Relaxed structures from a DFT study of these cases:
- bis(ethylcyclopentadienyl)ruthenium adsorbed on a full inhibitor layer of butylphosphonic acid (bound by BuPO3H2 → PC4H10O3* + ½ H2; 5.6 per nm²) on bare TiN(100)
- the reaction [C4H9O3P]H* + Ru(EtCp)2 → [C4H9O3P]Ru(EtCp)* + EtCpH (Ru(EtCp)2 = bis(ethylcyclopentadienyl)ruthenium) at a full inhibitor layer of butylphosphonic acid (bound by BuPO3H2 → PC4H10O3* + ½ H2; 5.6 per nm²) on bare TiN(100)
- the reaction Ru(EtCp)2 → C14H17Ru* + H* (by C-H scission, on the surface's metal atoms; Ru(EtCp)2 = bis(ethylcyclopentadienyl)ruthenium) at a full inhibitor layer of butylphosphonic acid (bound by BuPO3H2 → PC4H10O3* + ½ H2; 5.6 per nm²) on bare TiN(100)
- bis(ethylcyclopentadienyl)ruthenium adsorbed on a full inhibitor layer of butylphosphonic acid (bound by BuPO3H2 → PC4H10O3* + ½ H2; 5.6 per nm²), less one molecule per cell, on bare TiN(100)
- the reaction [C4H9O3P]H* + Ru(EtCp)2 → [C4H9O3P]Ru(EtCp)* + EtCpH (Ru(EtCp)2 = bis(ethylcyclopentadienyl)ruthenium) at a full inhibitor layer of butylphosphonic acid (bound by BuPO3H2 → PC4H10O3* + ½ H2; 5.6 per nm²), less one molecule per cell, on bare TiN(100)

They can include metastable forms and reference structures, such as a clean host or a free molecule. Learned potentials proposed many of the starting structures, and made any amorphous part.

A slab (C54H118N80O30P10RuTi80), relaxed in r2SCAN+rVV10 with the first 80 atoms held:
373
Lattice="13.3585 0 0 0 13.3585 0 0 0 35" pbc="T T F"
N 0 0 6
N 6.679 0 6
Ti 4.676 0.668 6
Ti 11.355 0.668 6
N 2.672 1.336 6
N 9.351 1.336 6
Ti 0.668 2.004 6
Ti 7.347 2.004 6
N 5.343 2.672 6
N 12.023 2.672 6
Ti 3.34 3.34 6
Ti 10.019 3.34 6
N 1.336 4.008 6
N 8.015 4.008 6
Ti 6.011 4.676 6
Ti 12.691 4.676 6
N 4.008 5.343 6
N 10.687 5.343 6
Ti 2.004 6.011 6
Ti 8.683 6.011 6
N 0 6.679 6
N 6.679 6.679 6
Ti 4.676 7.347 6
Ti 11.355 7.347 6
N 2.672 8.015 6
N 9.351 8.015 6
Ti 0.668 8.683 6
Ti 7.347 8.683 6
N 5.343 9.351 6
N 12.023 9.351 6
Ti 3.34 10.019 6
Ti 10.019 10.019 6
N 1.336 10.687 6
N 8.015 10.687 6
Ti 6.011 11.355 6
Ti 12.691 11.355 6
N 4.008 12.023 6
N 10.687 12.023 6
Ti 2.004 12.691 6
Ti 8.683 12.691 6
Ti 0 0 8.112
Ti 6.679 0 8.112
N 4.676 0.668 8.112
N 11.355 0.668 8.112
Ti 2.672 1.336 8.112
Ti 9.351 1.336 8.112
N 0.668 2.004 8.112
N 7.347 2.004 8.112
Ti 5.343 2.672 8.112
Ti 12.023 2.672 8.112
N 3.34 3.34 8.112
N 10.019 3.34 8.112
Ti 1.336 4.008 8.112
Ti 8.015 4.008 8.112
N 6.011 4.676 8.112
N 12.691 4.676 8.112
Ti 4.008 5.343 8.112
Ti 10.687 5.343 8.112
N 2.004 6.011 8.112
N 8.683 6.011 8.112
Ti 0 6.679 8.112
Ti 6.679 6.679 8.112
N 4.676 7.347 8.112
N 11.355 7.347 8.112
Ti 2.672 8.015 8.112
Ti 9.351 8.015 8.112
N 0.668 8.683 8.112
N 7.347 8.683 8.112
Ti 5.343 9.351 8.112
Ti 12.023 9.351 8.112
N 3.34 10.019 8.112
N 10.019 10.019 8.112
Ti 1.336 10.687 8.112
Ti 8.015 10.687 8.112
N 6.011 11.355 8.112
N 12.691 11.355 8.112
Ti 4.008 12.023 8.112
Ti 10.687 12.023 8.112
N 2.004 12.691 8.112
N 8.683 12.691 8.112
Ti 4.675 0.671 10.228
Ti 11.356 0.665 10.222
Ti 0.667 2.007 10.228
Ti 7.349 2.001 10.222
Ti 3.341 3.337 10.222
Ti 10.018 3.343 10.228
Ti 6.011 4.679 10.228
Ti 12.692 4.673 10.222
Ti 2.003 6.015 10.229
Ti 8.684 6.009 10.222
Ti 4.677 7.345 10.222
Ti 11.354 7.35 10.228
Ti 0.669 8.68 10.222
Ti 7.347 8.686 10.228
Ti 3.339 10.022 10.228
Ti 10.02 10.016 10.222
Ti 6.013 11.352 10.222
Ti 12.69 11.358 10.228
Ti 2.005 12.688 10.222
Ti 8.683 12.694 10.228
N 0.002 0.001 10.256
N 6.679 -0.001 10.255
N 2.671 1.335 10.255
N 9.353 1.337 10.256
N 5.345 2.673 10.256
N 12.022 2.671 10.255
N 1.338 4.009 10.256
N 8.015 4.007 10.255
N 4.007 5.343 10.256
N 10.689 5.345 10.256
N -0.001 6.679 10.255
N 6.681 6.681 10.256
N 2.674 8.016 10.257
N 9.35 8.014 10.255
N 5.343 9.35 10.255
N 12.025 9.352 10.256
N 1.335 10.686 10.255
N 8.017 10.688 10.256
N 4.009 12.024 10.256
N 10.686 12.022 10.255
N 4.669 0.684 12.304
N 11.361 0.651 12.284
N 0.661 2.02 12.304
N 7.354 1.987 12.283
N 3.346 3.323 12.284
N 10.012 3.356 12.304
N 6.004 4.692 12.304
N 12.697 4.659 12.284
N 1.997 6.028 12.305
N 8.689 5.995 12.284
N 4.682 7.331 12.285
N 11.348 7.364 12.305
N 0.674 8.666 12.284
N 7.34 8.7 12.304
N 3.333 10.035 12.304
N 10.025 10.002 12.284
N 6.018 11.338 12.283
N 12.684 11.371 12.304
N 2.01 12.674 12.283
N 8.676 12.707 12.303
Ti 0 0.002 12.359
Ti 6.685 0.001 12.374
Ti 2.677 1.336 12.376
Ti 9.351 1.338 12.359
Ti 5.343 2.674 12.359
Ti 12.028 2.672 12.376
Ti 1.335 4.01 12.36
Ti 8.02 4.008 12.376
Ti 4.012 5.344 12.376
Ti 10.686 5.346 12.359
Ti 0.005 6.68 12.376
Ti 6.679 6.682 12.36
Ti 2.672 8.018 12.361
Ti 9.356 8.015 12.376
Ti 5.348 9.351 12.376
Ti 12.022 9.353 12.359
Ti 1.341 10.687 12.375
Ti 8.014 10.689 12.359
Ti 4.007 12.025 12.359
Ti 10.692 12.023 12.374
O 10.509 11.895 14.35
O 6.503 13.231 14.349
O 0.2 0.098 14.444
O 2.494 1.205 14.352
O 9.552 1.433 14.444
O 11.846 2.542 14.352
O 5.544 2.77 14.443
O 7.838 3.878 14.352
O 1.536 4.106 14.446
O 3.83 5.213 14.353
O 10.887 5.44 14.443
O 13.182 6.549 14.352
O 6.878 6.778 14.444
O 9.173 7.886 14.352
O 2.874 8.114 14.448
O 5.167 9.224 14.353
O 12.224 9.45 14.443
O 1.159 10.56 14.35
O 8.214 10.786 14.443
O 4.209 12.121 14.442
P 1.311 0.823 15.225
P 10.662 2.16 15.225
P 6.653 3.497 15.225
P 2.646 4.832 15.226
P 11.997 6.167 15.224
P 7.988 7.505 15.225
P 3.983 8.844 15.227
P 13.333 10.178 15.223
P 9.325 11.513 15.222
P 5.319 12.849 15.222
H 8.924 0.253 15.289
H 4.916 1.589 15.286
H 0.908 2.922 15.292
H 10.257 4.258 15.29
H 6.25 5.596 15.289
H 2.247 6.931 15.294
H 11.595 8.266 15.289
H 7.585 9.603 15.291
H 3.58 10.942 15.291
H 12.93 12.277 15.289
O 4.765 0.797 15.887
O 0.759 2.13 15.893
O 10.108 3.467 15.891
O 6.1 4.804 15.89
O 2.097 6.14 15.896
O 11.444 7.475 15.89
O 7.437 8.812 15.893
O 3.431 10.151 15.893
O 12.78 11.485 15.89
O 8.774 12.82 15.89
H 11.323 0.163 16.297
H 7.314 1.501 16.299
H 3.309 2.834 16.296
H 12.661 4.171 16.294
H 8.651 5.508 16.293
H 4.644 6.849 16.303
H 0.64 8.183 16.291
H 9.985 9.515 16.289
H 5.98 10.853 16.3
H 1.975 12.184 16.294
C 11.195 1.194 16.635
C 7.185 2.532 16.636
C 3.179 3.864 16.636
C 12.53 5.201 16.634
C 8.521 6.538 16.634
C 4.516 7.881 16.64
C 0.508 9.213 16.632
C 9.859 10.546 16.63
C 5.856 11.886 16.632
C 1.845 13.214 16.634
H 6.854 12.275 16.847
H 2.84 0.246 16.858
H 12.191 1.583 16.859
H 8.181 2.922 16.861
H 4.174 4.254 16.862
H 0.166 5.591 16.86
H 9.516 6.927 16.86
H 5.511 8.269 16.867
H 1.502 9.604 16.861
H 10.856 10.933 16.853
H 9.317 0.891 17.672
H 5.309 2.22 17.672
H 1.301 3.552 17.668
H 10.653 4.885 17.667
H 6.641 6.232 17.667
H 2.626 7.598 17.66
H 11.981 8.909 17.651
H 7.981 10.247 17.668
H 3.994 11.568 17.69
H 13.328 12.902 17.672
C 10.321 1.255 17.889
C 6.31 2.594 17.888
C 2.303 3.922 17.888
C 11.654 5.257 17.886
C 7.646 6.591 17.888
C 3.634 7.943 17.888
C 12.985 9.266 17.88
C 8.988 10.606 17.884
C 4.991 11.962 17.889
C 0.972 13.27 17.889
H 0.869 0.951 18.218
H 10.222 2.296 18.216
H 6.202 3.636 18.209
H 2.197 4.962 18.213
H 11.546 6.297 18.211
H 7.55 7.63 18.224
H 3.55 8.982 18.227
H 12.889 10.304 18.218
H 8.894 11.646 18.216
H 4.869 13.009 18.187
H 3.081 2.072 18.649
H 12.432 3.407 18.648
H 8.41 4.728 18.629
H 4.37 6.067 18.632
H 0.395 7.402 18.613
H 9.75 8.743 18.627
H 1.751 11.417 18.645
H 11.088 12.758 18.649
H 7.084 0.748 18.663
H 5.794 10.147 18.714
C 10.923 0.422 19.015
C 6.916 1.772 19.02
C 2.906 3.092 19.015
C 12.26 4.428 19.013
C 8.245 5.746 19.006
C 4.21 7.085 19.01
C 0.214 8.414 18.999
C 9.591 9.763 19.001
C 5.62 11.182 19.038
C 1.579 12.437 19.013
H 10.586 10.151 19.247
H 11.914 0.815 19.264
H 7.907 2.171 19.263
H 3.894 3.493 19.268
H 13.249 4.828 19.262
H 9.237 6.135 19.26
H 5.203 7.461 19.28
H 1.197 8.81 19.276
H 6.61 11.598 19.255
H 2.568 12.836 19.261
H 1.06 2.607 20.049
H 6.393 5.28 20.039
H 2.339 6.622 20.01
H 11.708 7.913 19.988
H 5.072 1.31 20.068
H 10.415 3.951 20.053
H 7.751 9.292 20.056
H 3.812 10.695 20.135
H 13.097 11.95 20.059
H 9.076 13.312 20.055
C 3.323 7.034 20.246
C 12.686 8.335 20.232
C 10.059 0.381 20.267
C 6.056 1.74 20.275
C 2.039 3.042 20.265
C 11.396 4.383 20.265
C 7.381 5.696 20.257
C 8.739 9.714 20.26
C 4.775 11.189 20.301
C 0.718 12.389 20.267
H 4.565 12.213 20.626
H 0.552 0.032 20.672
H 9.9 1.385 20.67
H 5.899 2.746 20.672
H 1.871 4.044 20.669
H 11.232 5.386 20.669
H 7.231 6.694 20.677
H 3.168 8.034 20.664
H 12.518 9.325 20.665
H 8.589 10.715 20.675
H 2.507 2.441 21.048
H 11.865 3.781 21.047
H 7.839 5.079 21.034
H 3.769 6.413 21.027
H 13.139 7.708 21.003
H 9.209 9.097 21.03
H 1.192 11.791 21.049
H 6.524 1.142 21.061
H 5.271 10.678 21.13
H 10.524 13.137 21.051
H 5.395 8.333 21.627
H 1.248 9.691 22.51
H 3.182 11.103 22.547
C 5.709 8.261 22.657
H 7.529 9.562 22.729
H 2.192 8.26 22.921
C 6.838 8.911 23.24
H 0.469 8.341 23.323
C 1.393 8.917 23.268
H 5.37 12.388 23.441
H 4.199 6.868 23.557
C 3.568 11.062 23.553
C 5.073 7.492 23.679
C 4.731 11.744 24.026
Ru 5.031 9.598 24.241
C 6.898 8.539 24.618
C 1.738 9.518 24.623
C 3.003 10.317 24.637
C 5.802 7.66 24.9
H 0.915 10.164 24.954
H 7.643 8.868 25.324
H 1.819 8.725 25.371
C 4.89 11.43 25.41
C 3.827 10.553 25.784
H 5.67 11.796 26.058
H 5.924 5.954 26.153
C 5.504 6.967 26.192
H 4.421 6.843 26.277
H 3.654 10.144 26.768
C 6.044 7.687 27.421
H 7.134 7.734 27.407
H 5.667 8.71 27.464
H 5.748 7.17 28.335

A slab (C54H118N80O30P10RuTi80), relaxed in r2SCAN+rVV10 with the first 80 atoms held:
373
Lattice="13.3585 0 0 0 13.3585 0 0 0 35" pbc="T T F"
N 0 0 6
N 6.679 0 6
Ti 4.676 0.668 6
Ti 11.355 0.668 6
N 2.672 1.336 6
N 9.351 1.336 6
Ti 0.668 2.004 6
Ti 7.347 2.004 6
N 5.343 2.672 6
N 12.023 2.672 6
Ti 3.34 3.34 6
Ti 10.019 3.34 6
N 1.336 4.008 6
N 8.015 4.008 6
Ti 6.011 4.676 6
Ti 12.691 4.676 6
N 4.008 5.343 6
N 10.687 5.343 6
Ti 2.004 6.011 6
Ti 8.683 6.011 6
N 0 6.679 6
N 6.679 6.679 6
Ti 4.676 7.347 6
Ti 11.355 7.347 6
N 2.672 8.015 6
N 9.351 8.015 6
Ti 0.668 8.683 6
Ti 7.347 8.683 6
N 5.343 9.351 6
N 12.023 9.351 6
Ti 3.34 10.019 6
Ti 10.019 10.019 6
N 1.336 10.687 6
N 8.015 10.687 6
Ti 6.011 11.355 6
Ti 12.691 11.355 6
N 4.008 12.023 6
N 10.687 12.023 6
Ti 2.004 12.691 6
Ti 8.683 12.691 6
Ti 0 0 8.112
Ti 6.679 0 8.112
N 4.676 0.668 8.112
N 11.355 0.668 8.112
Ti 2.672 1.336 8.112
Ti 9.351 1.336 8.112
N 0.668 2.004 8.112
N 7.347 2.004 8.112
Ti 5.343 2.672 8.112
Ti 12.023 2.672 8.112
N 3.34 3.34 8.112
N 10.019 3.34 8.112
Ti 1.336 4.008 8.112
Ti 8.015 4.008 8.112
N 6.011 4.676 8.112
N 12.691 4.676 8.112
Ti 4.008 5.343 8.112
Ti 10.687 5.343 8.112
N 2.004 6.011 8.112
N 8.683 6.011 8.112
Ti 0 6.679 8.112
Ti 6.679 6.679 8.112
N 4.676 7.347 8.112
N 11.355 7.347 8.112
Ti 2.672 8.015 8.112
Ti 9.351 8.015 8.112
N 0.668 8.683 8.112
N 7.347 8.683 8.112
Ti 5.343 9.351 8.112
Ti 12.023 9.351 8.112
N 3.34 10.019 8.112
N 10.019 10.019 8.112
Ti 1.336 10.687 8.112
Ti 8.015 10.687 8.112
N 6.011 11.355 8.112
N 12.691 11.355 8.112
Ti 4.008 12.023 8.112
Ti 10.687 12.023 8.112
N 2.004 12.691 8.112
N 8.683 12.691 8.112
Ti 4.675 0.672 10.228
Ti 11.356 0.666 10.221
Ti 0.667 2.007 10.228
Ti 7.349 2.002 10.221
Ti 3.341 3.337 10.222
Ti 10.019 3.343 10.228
Ti 6.011 4.679 10.228
Ti 12.692 4.673 10.222
Ti 2.003 6.015 10.228
Ti 8.685 6.009 10.222
Ti 4.677 7.345 10.222
Ti 11.354 7.351 10.228
Ti 0.67 8.68 10.222
Ti 7.347 8.686 10.228
Ti 3.339 10.022 10.228
Ti 10.02 10.016 10.222
Ti 6.013 11.352 10.221
Ti 12.69 11.358 10.228
Ti 2.005 12.688 10.221
Ti 8.683 12.694 10.228
N 0.002 0.001 10.255
N 6.679 0 10.254
N 2.671 1.335 10.255
N 9.353 1.338 10.256
N 5.345 2.673 10.256
N 12.022 2.671 10.255
N 1.338 4.009 10.256
N 8.015 4.007 10.255
N 4.007 5.343 10.255
N 10.689 5.345 10.256
N 0 6.679 10.255
N 6.681 6.681 10.256
N 2.674 8.017 10.257
N 9.351 8.015 10.255
N 5.343 9.351 10.255
N 12.025 9.352 10.256
N 1.335 10.686 10.255
N 8.017 10.688 10.256
N 4.01 12.024 10.256
N 10.686 12.022 10.255
N 4.669 0.685 12.304
N 11.361 0.652 12.284
N 0.661 2.02 12.304
N 7.354 1.988 12.284
N 3.346 3.323 12.284
N 10.012 3.356 12.304
N 6.005 4.692 12.304
N 12.697 4.659 12.284
N 1.997 6.028 12.305
N 8.689 5.995 12.284
N 4.682 7.331 12.285
N 11.348 7.364 12.305
N 0.674 8.667 12.284
N 7.341 8.7 12.304
N 3.333 10.036 12.304
N 10.025 10.002 12.284
N 6.018 11.339 12.283
N 12.684 11.371 12.304
N 2.01 12.674 12.283
N 8.677 12.707 12.304
Ti -0.001 0.002 12.358
Ti 6.685 0.001 12.374
Ti 2.677 1.336 12.376
Ti 9.351 1.339 12.359
Ti 5.343 2.675 12.359
Ti 12.028 2.672 12.376
Ti 1.335 4.01 12.359
Ti 8.021 4.009 12.376
Ti 4.013 5.344 12.376
Ti 10.687 5.346 12.36
Ti 0.006 6.68 12.376
Ti 6.679 6.682 12.36
Ti 2.672 8.018 12.361
Ti 9.356 8.016 12.377
Ti 5.349 9.352 12.375
Ti 12.022 9.353 12.359
Ti 1.341 10.688 12.375
Ti 8.015 10.69 12.359
Ti 4.007 12.026 12.359
Ti 10.692 12.023 12.375
O 6.504 13.231 14.349
O 0.2 0.095 14.444
O 2.494 1.204 14.352
O 9.552 1.435 14.445
O 11.846 2.542 14.352
O 5.546 2.772 14.444
O 7.839 3.881 14.352
O 1.534 4.105 14.444
O 3.83 5.211 14.352
O 10.888 5.441 14.445
O 13.182 6.55 14.352
O 6.879 6.78 14.446
O 9.173 7.887 14.353
O 2.875 8.116 14.448
O 5.167 9.229 14.352
O 12.223 9.449 14.443
O 1.159 10.559 14.351
O 8.215 10.787 14.444
O 10.51 11.894 14.351
O 4.21 12.122 14.443
P 1.31 0.822 15.224
P 10.662 2.161 15.226
P 6.655 3.501 15.225
P 2.646 4.829 15.224
P 11.998 6.169 15.225
P 7.989 7.507 15.227
P 3.985 8.848 15.226
P 13.333 10.178 15.223
P 9.326 11.513 15.224
P 5.32 12.851 15.221
H 8.926 0.254 15.289
H 4.922 1.593 15.284
H 0.906 2.921 15.289
H 10.26 4.26 15.291
H 6.252 5.599 15.289
H 2.25 6.929 15.293
H 11.595 8.267 15.289
H 7.586 9.606 15.289
H 3.581 10.945 15.293
H 12.93 12.276 15.287
O 4.767 0.801 15.885
O 0.756 2.129 15.89
O 10.111 3.469 15.893
O 6.101 4.808 15.89
O 2.098 6.137 15.893
O 11.446 7.477 15.891
O 7.437 8.815 15.892
O 3.432 10.154 15.895
O 12.779 11.484 15.889
O 8.775 12.821 15.891
H 11.324 0.164 16.296
H 7.316 1.505 16.302
H 3.309 2.829 16.288
H 12.66 4.173 16.298
H 8.652 5.512 16.301
H 4.653 6.853 16.289
H 0.638 8.182 16.294
H 9.986 9.516 16.296
H 5.979 10.857 16.309
H 1.979 12.185 16.293
C 11.196 1.195 16.635
C 7.189 2.538 16.637
C 3.177 3.858 16.631
C 12.532 5.204 16.636
C 8.521 6.543 16.639
C 4.52 7.881 16.634
C 0.508 9.213 16.633
C 9.859 10.547 16.634
C 5.856 11.892 16.634
C 1.845 13.214 16.634
H 6.855 12.281 16.847
H 2.839 0.249 16.859
H 12.192 1.583 16.859
H 8.185 2.926 16.858
H 4.171 4.248 16.86
H 0.169 5.594 16.859
H 9.517 6.934 16.862
H 5.513 8.272 16.868
H 1.503 9.604 16.857
H 10.855 10.936 16.856
H 2.619 7.61 17.637
H 9.319 0.889 17.673
H 5.314 2.233 17.676
H 1.3 3.529 17.661
H 10.656 4.895 17.673
H 6.646 6.231 17.678
H 11.988 8.907 17.666
H 7.983 10.242 17.673
H 4.001 11.566 17.702
H 13.329 12.891 17.671
C 10.324 1.254 17.89
C 6.316 2.604 17.891
C 2.298 3.909 17.881
C 11.658 5.266 17.889
C 7.648 6.602 17.893
C 3.634 7.925 17.88
C 12.991 9.273 17.885
C 8.987 10.61 17.888
C 4.993 11.979 17.891
C 0.971 13.265 17.889
H 0.861 0.946 18.218
H 10.224 2.294 18.218
H 6.212 3.647 18.21
H 2.181 4.949 18.204
H 11.552 6.307 18.212
H 7.542 7.644 18.219
H 12.889 10.314 18.211
H 8.885 11.652 18.211
H 4.855 13.031 18.168
H 3.57 8.955 18.251
H 4.347 6.015 18.544
H 3.094 2.069 18.648
H 0.402 7.419 18.642
H 1.765 11.417 18.642
H 11.092 12.756 18.647
H 7.083 0.756 18.667
H 12.435 3.418 18.657
H 8.421 4.751 18.657
H 9.759 8.759 18.654
H 5.812 10.194 18.766
C 10.926 0.419 19.014
C 6.922 1.782 19.022
C 2.907 3.088 19.012
C 12.264 4.44 19.019
C 8.257 5.775 19.02
C 4.186 7.014 18.97
C 0.233 8.439 19.01
C 9.593 9.782 19.016
C 1.582 12.435 19.012
C 5.635 11.238 19.057
H 11.918 0.812 19.263
H 7.916 2.176 19.261
H 3.889 3.5 19.267
H 13.254 4.839 19.264
H 9.25 6.17 19.26
H 5.176 7.369 19.274
H 1.223 8.834 19.264
H 10.584 10.179 19.259
H 6.625 11.666 19.252
H 2.567 12.843 19.264
H 2.286 6.544 19.907
H 1.062 2.587 20.04
H 11.742 7.965 20.043
H 5.076 1.344 20.073
H 10.421 3.967 20.062
H 6.414 5.321 20.077
H 7.752 9.311 20.07
H 13.099 11.935 20.051
H 9.079 13.31 20.054
C 3.28 6.901 20.188
H 3.848 10.759 20.195
C 10.064 0.376 20.267
C 6.066 1.759 20.28
C 2.036 3.031 20.26
C 11.402 4.401 20.272
C 7.404 5.741 20.28
C 12.724 8.393 20.259
C 8.735 9.745 20.272
C 4.8 11.285 20.326
C 0.72 12.372 20.265
H 4.569 12.319 20.601
H 0.552 0.01 20.682
H 9.907 1.379 20.674
H 5.924 2.766 20.679
H 1.858 4.031 20.664
H 11.239 5.405 20.671
H 7.257 6.744 20.689
H 3.155 7.865 20.69
H 12.565 9.397 20.664
H 8.575 10.751 20.669
H 3.694 6.199 20.914
H 2.507 2.434 21.044
H 13.188 7.789 21.043
H 1.193 11.763 21.04
H 10.529 13.128 21.048
H 6.527 1.151 21.062
H 11.872 3.803 21.057
H 7.87 5.134 21.059
H 9.205 9.146 21.056
H 5.313 10.828 21.174
H 5.367 8.494 21.413
H 1.619 9.254 22.287
C 5.619 8.33 22.449
H 3.277 11.395 22.543
H 7.252 9.819 22.818
H 4.247 6.665 23.056
C 6.616 9.031 23.193
H 12.629 9.41 23.154
C 5.028 7.363 23.316
H 0.099 10.962 23.334
C 1.431 9.245 23.365
C 3.351 10.998 23.544
H 1.391 8.194 23.666
C 0.09 9.921 23.662
Ru 4.668 9.353 24.128
C 2.56 9.927 24.067
C 6.636 8.494 24.515
H 4.956 12.252 24.473
C 5.651 7.458 24.601
C 4.24 11.451 24.563
H 13.241 9.913 24.734
H 7.291 8.812 25.312
C 2.964 9.732 25.427
H 6.042 5.701 25.718
H 4.357 6.173 25.669
C 4 10.667 25.732
C 5.371 6.568 25.77
H 2.539 9.009 26.108
H 4.504 10.773 26.68
C 5.528 7.245 27.125
H 4.86 8.104 27.201
H 6.548 7.604 27.276
H 5.299 6.552 27.936
